Relaxed surfaces of W2N (P63/mmc)

Miller indices refer to the conventional cell with roughly a = 2.9 Å, c = 10.3 Å. A slab's termination, or an adsorbate's site, needn't be the most stable one. Unless it was free, the lattice is the bulk crystal's, which may come from another functional.

A (10-12) slab (10 N and 20 W atoms), relaxed in r2SCAN:
30
Lattice="2.8504 0 0 0 11.4493 0 0 0 25.387" pbc="T T F"
N 0 6.286 7.626
W 1.425 7.776 7.563
W 1.425 1.972 8.289
W 0 4.288 8.381
W 0 9.686 9.013
N 1.425 11.363 8.96
W 0 6.844 9.66
N 1.425 5.222 9.784
W 0 0.734 10.363
W 1.425 3.232 10.565
N 0 10.25 11.217
W 1.425 8.627 11.278
W 1.425 5.772 11.888
N 0 4.168 11.985
W 1.425 11.156 12.588
W 0 2.162 12.799
N 1.425 9.15 13.402
W 0 7.546 13.499
W 0 4.692 14.109
N 1.425 3.068 14.17
W 0 10.087 14.822
W 1.425 1.135 15.024
N 0 8.097 15.603
W 1.425 6.474 15.727
N 0 1.955 16.427
W 1.425 3.633 16.374
W 1.425 9.031 17.006
W 0 11.347 17.098
W 0 5.542 17.824
N 1.425 7.032 17.761

A (11-24) slab (18 N and 36 W atoms), relaxed in r2SCAN:
54
Lattice="4.9371 0 0 0 11.7988 0 0 0 25.8381" pbc="T T F"
W 0.542 2.779 7.714
W 4.395 8.678 7.714
N 1.597 1.033 7.98
N 3.34 6.932 7.98
W 4.116 4.963 8.493
W 0.821 10.862 8.493
W 3.261 2.063 8.64
W 1.676 7.963 8.64
N 4.128 0.233 9.263
N 0.809 6.132 9.263
W 1.671 4.192 9.644
W 3.266 10.091 9.644
W 0.813 1.45 9.957
W 4.124 7.349 9.957
N 3.289 5.426 10.446
N 1.648 11.325 10.446
W 4.104 3.492 10.949
W 0.833 9.391 10.949
W 3.299 0.742 11.153
W 1.638 6.642 11.153
N 0.819 4.72 11.688
N 4.118 10.62 11.688
W 1.653 2.813 12.184
W 3.284 8.713 12.184
W 0.813 0.056 12.4
W 4.124 5.955 12.4
N 3.306 4.029 12.919
N 1.631 9.928 12.919
W 4.124 2.103 13.439
W 0.813 8.002 13.439
W 1.653 5.244 13.654
W 3.284 11.144 13.654
N 0.819 3.338 14.151
N 4.118 9.237 14.151
W 1.638 1.416 14.685
W 3.299 7.315 14.685
W 4.104 4.566 14.889
W 0.833 10.465 14.889
N 3.289 2.632 15.392
N 1.648 8.531 15.392
W 4.124 0.708 15.881
W 0.813 6.608 15.881
W 1.671 3.866 16.194
W 3.266 9.765 16.194
N 0.809 1.925 16.575
N 4.128 7.825 16.575
W 1.676 0.095 17.198
W 3.261 5.994 17.198
W 4.116 3.095 17.345
W 0.821 8.994 17.345
N 3.34 1.126 17.858
N 1.597 7.025 17.858
W 0.542 5.279 18.124
W 4.395 11.178 18.124

A (30-31) slab (26 N and 52 W atoms), relaxed in r2SCAN with the first 30 atoms held:
78
Lattice="2.8504 0 0 1.4252 31.0887 0 0 0 25.8133" pbc="T T F"
N 2.85 22.908 10.948
W 1.425 13.969 11.061
W 2.85 26.633 11.244
N 1.425 17.694 11.358
W 2.85 29.481 11.471
W 1.425 21.419 11.655
N 1.425 2.117 11.768
W 1.425 24.266 11.881
W 1.425 5.842 12.065
N 1.425 27.992 12.178
W 1.425 8.689 12.291
W 2.85 0.628 12.475
N 1.425 12.415 12.588
W 2.85 3.475 12.702
W 1.425 16.14 12.885
N 2.85 7.2 12.998
W 1.425 18.987 13.112
W 2.85 10.926 13.295
N 1.425 22.712 13.408
W 2.85 13.773 13.522
W 1.425 26.437 13.705
N 2.85 17.498 13.819
W 1.425 29.285 13.932
W 2.85 21.223 14.115
N 2.85 1.921 14.229
W 2.85 24.07 14.342
W 2.85 5.646 14.525
N 2.85 27.796 14.639
W 2.85 8.493 14.752
W 1.425 0.432 14.936
W 1.425 9.014 7.587
N 1.425 12.751 7.823
W 1.425 16.466 8.101
N 2.85 7.634 8.191
W 1.425 19.396 8.311
W 2.85 11.304 8.352
W 2.85 14.106 8.55
N 1.425 23.09 8.623
N 2.85 17.885 8.895
W 1.425 26.793 8.899
W 2.85 21.64 9.144
W 1.425 29.698 9.133
N 2.85 2.316 9.44
W 2.85 24.441 9.363
W 2.85 6.042 9.625
N 2.85 28.188 9.725
W 2.85 8.883 9.87
W 1.425 0.866 9.962
W 1.425 3.669 10.177
N 2.85 12.603 10.174
W 2.85 16.337 10.43
N 1.425 7.392 10.57
W 2.85 19.174 10.656
W 1.425 11.127 10.829
N 2.85 12.213 15.031
W 1.425 3.275 15.153
W 2.85 15.984 15.313
N 1.425 7.011 15.407
W 2.85 18.784 15.669
W 1.425 10.74 15.754
N 2.85 22.519 15.863
W 1.425 13.573 15.96
W 2.85 26.26 16.223
N 1.425 17.243 16.31
W 2.85 29.062 16.446
W 1.425 21.018 16.463
N 1.425 1.73 16.682
W 1.425 23.909 16.689
W 1.425 5.483 17.022
N 1.425 27.611 16.963
W 1.425 8.287 17.245
W 2.85 0.222 17.276
W 2.85 3.134 17.496
N 1.425 12.051 17.501
W 1.425 15.594 17.705
N 2.85 6.837 17.758
W 2.85 10.543 18.089
W 2.85 13.508 18.323

A (10-13) slab (12 N and 24 W atoms), relaxed in r2SCAN:
36
Lattice="2.8504 0 0 1.4252 12.7105 0 0 0 25.4478" pbc="T T F"
W 2.85 2.411 7.585
N 1.425 6.912 7.631
W 2.85 8.438 7.779
W 2.85 11.221 7.812
N 2.85 0.217 7.867
W 1.425 4.771 7.996
W 1.425 0.8 9.363
N 2.85 5.386 9.533
W 1.425 7.005 9.714
W 1.425 9.782 9.776
W 2.85 3.274 9.948
N 2.85 11.404 9.882
W 1.425 12.131 11.419
N 1.425 3.94 11.523
W 2.85 5.542 11.695
W 2.85 8.384 11.779
N 1.425 10.011 11.946
W 1.425 1.804 11.977
N 2.85 2.466 13.502
W 2.85 10.673 13.47
W 1.425 4.092 13.669
W 1.425 6.935 13.752
N 2.85 8.536 13.925
W 2.85 0.345 14.028
W 1.425 9.203 15.5
N 1.425 1.073 15.566
W 2.85 2.695 15.672
W 2.85 5.471 15.734
N 1.425 7.091 15.915
W 2.85 11.677 16.085
W 2.85 7.706 17.451
W 1.425 1.255 17.636
N 1.425 12.26 17.581
W 1.425 4.038 17.668
N 2.85 5.565 17.816
W 1.425 10.066 17.863

A (20-25) slab (20 N and 40 W atoms), relaxed in r2SCAN:
60
Lattice="2.8504 0 0 1.4252 24.0664 0 0 0 25.1592" pbc="T T F"
N 2.85 5.781 7.513
W 1.425 7.273 7.583
W 1.425 1.407 7.837
W 2.85 3.728 8.096
N 2.85 23.355 8.307
W 1.425 21.655 8.364
N 2.85 17.357 8.475
W 1.425 18.888 8.504
W 1.425 12.877 8.773
W 2.85 15.253 9.014
W 2.85 9.065 9.174
N 1.425 10.75 9.261
N 1.425 4.528 9.569
W 2.85 6.159 9.59
W 1.425 24.045 9.771
W 1.425 2.466 10.17
W 2.85 20.372 10.419
N 1.425 21.995 10.424
N 1.425 15.995 10.498
W 2.85 17.62 10.542
W 2.85 11.442 10.727
W 1.425 13.928 11.084
W 1.425 7.809 11.335
N 2.85 9.436 11.414
N 2.85 3.277 11.672
W 1.425 4.882 11.711
W 2.85 22.81 11.909
W 2.85 1.186 12.299
W 1.425 19.144 12.515
N 2.85 14.724 12.599
W 1.425 16.329 12.644
N 2.85 20.749 12.56
W 1.425 10.221 12.86
W 2.85 12.663 13.25
W 2.85 6.524 13.448
N 1.425 8.13 13.487
N 1.425 1.971 13.745
W 2.85 3.597 13.824
W 1.425 21.545 14.075
W 2.85 24.031 14.432
W 2.85 17.852 14.618
N 1.425 13.478 14.735
W 2.85 15.1 14.74
N 1.425 19.477 14.661
W 2.85 8.941 14.99
W 1.425 11.428 15.388
W 1.425 5.247 15.57
N 2.85 6.879 15.59
N 2.85 0.656 15.898
W 1.425 2.341 15.985
W 2.85 20.22 16.145
W 1.425 22.596 16.386
W 1.425 16.585 16.655
N 2.85 18.115 16.685
W 1.425 13.818 16.795
N 2.85 12.118 16.853
W 1.425 7.678 17.063
W 2.85 9.999 17.322
W 2.85 4.134 17.576
N 1.425 5.625 17.646

A (10-11) slab (10 N and 20 W atoms), relaxed in r2SCAN with the first 11 atoms held:
30
Lattice="2.8504 0 0 1.4252 10.621 0 0 0 26.3445" pbc="T T F"
N 1.425 1.173 11.303
W 1.425 10.214 11.772
W 1.425 4.808 12.172
W 2.85 2.371 12.436
W 1.425 7.586 12.836
N 2.85 6.006 13.304
N 2.85 0.599 13.704
W 2.85 9.64 14.173
W 2.85 4.234 14.573
W 1.425 1.797 14.836
W 2.85 7.012 15.237
W 1.425 5.821 7.469
W 2.85 3.648 7.768
W 1.425 8.697 8.139
N 2.85 7.122 8.502
N 2.85 1.796 8.887
W 1.425 0.173 9.283
W 2.85 5.385 9.793
W 1.425 2.893 10.062
W 2.85 8.16 10.428
N 1.425 6.589 10.92
N 1.425 5.446 15.665
N 1.425 0.04 16.076
W 1.425 9.078 16.535
W 1.425 3.684 17.039
W 2.85 1.24 17.211
W 1.425 6.432 17.655
N 2.85 4.92 17.962
N 1.425 10.05 18.384
W 2.85 8.593 18.767

A (30-31) slab (26 N and 52 W atoms), relaxed in r2SCAN:
78
Lattice="2.8504 0 0 1.4252 31.0887 0 0 0 25.8133" pbc="T T F"
N 1.425 2.436 7.558
W 1.425 6.17 7.752
W 1.425 9.091 7.998
W 2.85 1.044 8.224
W 2.85 3.835 8.231
N 1.425 12.79 8.347
N 2.85 7.572 8.571
W 1.425 16.482 8.674
W 2.85 11.333 8.845
W 1.425 19.376 8.899
W 2.85 14.131 9.099
N 1.425 23.091 9.109
W 1.425 26.802 9.423
N 2.85 17.873 9.493
W 1.425 29.783 9.527
W 2.85 21.638 9.64
W 2.85 24.437 9.84
N 2.85 2.239 9.907
W 2.85 6.018 10.102
N 2.85 28.239 10.161
W 2.85 8.856 10.327
W 1.425 0.803 10.616
W 1.425 3.666 10.74
N 2.85 12.603 10.703
N 1.425 7.371 11.04
W 2.85 16.327 11.021
W 2.85 19.165 11.238
W 1.425 11.104 11.337
N 2.85 22.917 11.468
W 1.425 13.961 11.583
W 2.85 26.675 11.748
N 1.425 17.676 11.957
W 2.85 29.489 12.006
W 1.425 21.42 12.114
N 1.425 2.135 12.337
W 1.425 24.301 12.329
W 1.425 5.813 12.581
N 1.425 28.019 12.701
W 1.425 8.679 12.768
W 2.85 0.639 13.045
N 1.425 12.387 13.112
W 2.85 3.505 13.233
N 2.85 7.183 13.476
W 1.425 16.105 13.485
W 1.425 18.987 13.699
W 2.85 10.918 13.807
N 1.425 22.73 13.857
W 2.85 13.731 14.065
W 1.425 26.445 14.23
N 2.85 17.489 14.346
W 1.425 29.302 14.477
W 2.85 21.241 14.575
N 2.85 1.946 14.773
W 2.85 24.08 14.792
W 2.85 5.652 15.073
N 2.85 27.803 15.111
W 2.85 8.514 15.197
W 1.425 0.462 15.486
W 1.425 3.299 15.712
N 2.85 12.167 15.652
N 1.425 7.078 15.907
W 2.85 15.969 15.974
W 2.85 18.768 16.173
W 1.425 10.623 16.287
N 2.85 22.533 16.32
W 1.425 13.605 16.39
N 1.425 17.315 16.705
W 2.85 26.275 16.714
W 1.425 21.031 16.914
W 2.85 29.073 16.969
W 1.425 23.924 17.139
N 1.425 1.746 17.243
N 1.425 27.617 17.466
W 1.425 5.482 17.582
W 1.425 8.274 17.59
W 2.85 0.226 17.815
W 2.85 3.148 18.061
N 2.85 6.882 18.255

A (30-32) slab (26 N and 52 W atoms), relaxed in r2SCAN with the first 32 atoms held:
78
Lattice="2.8504 0 0 0 31.3814 0 0 0 26.1163" pbc="T T F"
W 1.425 10.694 10.984
W 0 15.925 10.984
N 1.425 1.644 11.208
N 0 27.795 11.208
W 1.425 13.515 11.433
W 0 18.745 11.433
W 0 0.105 11.796
W 1.425 5.335 11.796
N 1.425 17.205 12.021
N 0 22.436 12.021
W 0 2.925 12.246
W 1.425 8.155 12.246
W 1.425 20.896 12.609
W 0 26.126 12.609
N 0 6.616 12.834
N 1.425 11.846 12.834
W 1.425 23.716 13.058
W 0 28.947 13.058
W 0 10.306 13.421
W 1.425 15.536 13.421
N 0 1.256 13.646
N 1.425 27.407 13.646
W 0 13.127 13.871
W 1.425 18.357 13.871
W 0 4.946 14.234
W 1.425 31.098 14.234
N 0 16.817 14.459
N 1.425 22.047 14.459
W 1.425 2.537 14.683
W 0 7.767 14.683
W 0 20.508 15.047
W 1.425 25.738 15.047
W 1.425 8.84 7.581
N 0 7.418 8.078
N 1.425 12.55 8.111
W 0 29.649 8.376
W 0 11.065 8.527
W 1.425 16.236 8.675
N 0 1.99 8.896
W 0 13.846 8.939
N 1.425 28.23 8.879
W 1.425 19.147 9.117
W 1.425 0.509 9.323
W 0 5.712 9.384
N 0 17.592 9.576
W 1.425 3.291 9.734
N 1.425 22.815 9.716
W 0 8.532 9.846
W 0 21.331 10.123
W 1.425 26.519 10.186
N 1.425 6.993 10.426
N 0 12.22 10.443
W 0 24.108 10.561
W 1.425 29.336 10.655
N 1.425 6.238 15.22
N 0 11.454 15.253
W 0 23.314 15.486
W 1.425 28.526 15.583
W 0 15.194 15.831
W 1.425 9.93 15.857
N 1.425 0.869 16.085
N 0 26.938 16.113
W 1.425 12.738 16.286
W 0 17.963 16.403
W 0 30.698 16.548
W 1.425 4.586 16.713
N 1.425 16.375 16.923
N 0 21.677 16.897
W 0 2.204 17.005
W 1.425 7.366 17.152
W 1.425 20.14 17.373
W 0 25.193 17.395
N 0 5.88 17.551
N 1.425 11.1 17.702
W 1.425 23.046 17.838
W 0 9.549 18.17
W 1.425 14.618 18.182
W 0 12.486 18.637

A (20-21) slab (18 N and 36 W atoms), relaxed in r2SCAN with the first 21 atoms held:
54
Lattice="2.8504 0 0 1.4252 20.8073 0 0 0 25.9742" pbc="T T F"
W 2.85 16.142 11.047
W 1.425 10.916 11.251
W 2.85 18.978 11.385
W 1.425 13.751 11.59
N 1.425 1.881 11.829
N 1.425 17.462 12.033
W 1.425 5.592 12.272
W 2.85 0.365 12.476
W 1.425 8.428 12.611
W 2.85 3.201 12.815
N 1.425 12.138 13.054
N 2.85 6.912 13.259
W 1.425 15.849 13.498
W 2.85 10.623 13.702
W 1.425 18.685 13.837
W 2.85 13.459 14.041
N 2.85 1.588 14.28
N 2.85 17.169 14.484
W 2.85 5.299 14.723
W 1.425 0.073 14.928
W 2.85 8.135 15.062
W 1.425 6.046 7.485
W 1.425 8.999 7.835
W 2.85 3.937 8.02
N 1.425 12.688 8.313
N 2.85 7.469 8.364
W 1.425 16.382 8.713
W 2.85 11.219 8.768
W 1.425 19.273 9.048
W 2.85 14.014 9.1
N 2.85 2.233 9.349
N 2.85 17.748 9.584
W 2.85 5.888 9.844
W 1.425 0.667 9.928
W 2.85 8.71 10.162
W 1.425 3.452 10.395
N 2.85 12.422 10.655
N 1.425 7.209 10.826
W 1.425 2.904 15.26
N 2.85 11.852 15.473
N 1.425 6.631 15.661
W 2.85 15.559 16.012
W 1.425 10.335 16.114
W 2.85 18.35 16.336
W 1.425 13.165 16.47
N 1.425 1.295 16.736
N 1.425 16.88 16.803
W 1.425 5.062 17.226
W 1.425 20.568 17.258
W 1.425 7.855 17.532
W 2.85 2.686 17.581
N 1.425 11.516 17.841
N 2.85 6.389 18.004
W 2.85 10.113 18.39

A (20-23) slab (18 N and 36 W atoms), relaxed in r2SCAN with the first 24 atoms held:
54
Lattice="2.8504 0 0 1.4252 21.9475 0 0 0 25.5887" pbc="T T F"
W 1.425 18.084 10.856
W 2.85 1.554 11.049
N 2.85 11.045 10.955
W 1.425 4.005 11.054
N 2.85 16.462 11.148
W 1.425 9.423 11.247
W 1.425 6.694 12.018
N 1.425 21.602 12.117
W 1.425 12.112 12.211
W 2.85 14.563 12.216
N 2.85 5.072 12.31
W 2.85 19.98 12.409
W 2.85 17.251 13.179
N 1.425 10.212 13.278
W 1.425 0.721 13.373
W 2.85 3.173 13.378
N 1.425 15.629 13.472
W 2.85 8.59 13.571
W 2.85 5.861 14.341
N 2.85 20.769 14.44
W 2.85 11.279 14.535
W 1.425 13.73 14.539
N 1.425 4.239 14.634
W 1.425 19.147 14.733
W 1.425 8.223 7.549
W 1.425 13.878 7.703
W 2.85 16.091 7.652
N 2.85 6.744 7.767
N 1.425 11.914 8.615
W 2.85 4.829 8.74
W 2.85 18.883 8.651
W 2.85 10.255 8.849
N 1.425 17.271 8.817
W 1.425 2.54 8.857
W 2.85 7.518 9.727
N 1.425 0.571 9.768
W 2.85 12.886 9.903
W 1.425 15.393 9.908
N 1.425 5.906 10.022
W 1.425 20.858 10.003
N 2.85 9.384 15.566
W 1.425 16.383 15.582
W 1.425 21.845 15.683
W 1.425 2.352 15.775
N 2.85 14.721 15.83
W 1.425 7.777 15.856
W 1.425 5.013 16.696
W 2.85 12.751 16.738
N 1.425 19.915 16.672
N 2.85 3.476 16.841
W 1.425 10.469 16.849
W 2.85 18.424 16.901
N 1.425 8.541 17.815
W 2.85 7.058 18.019
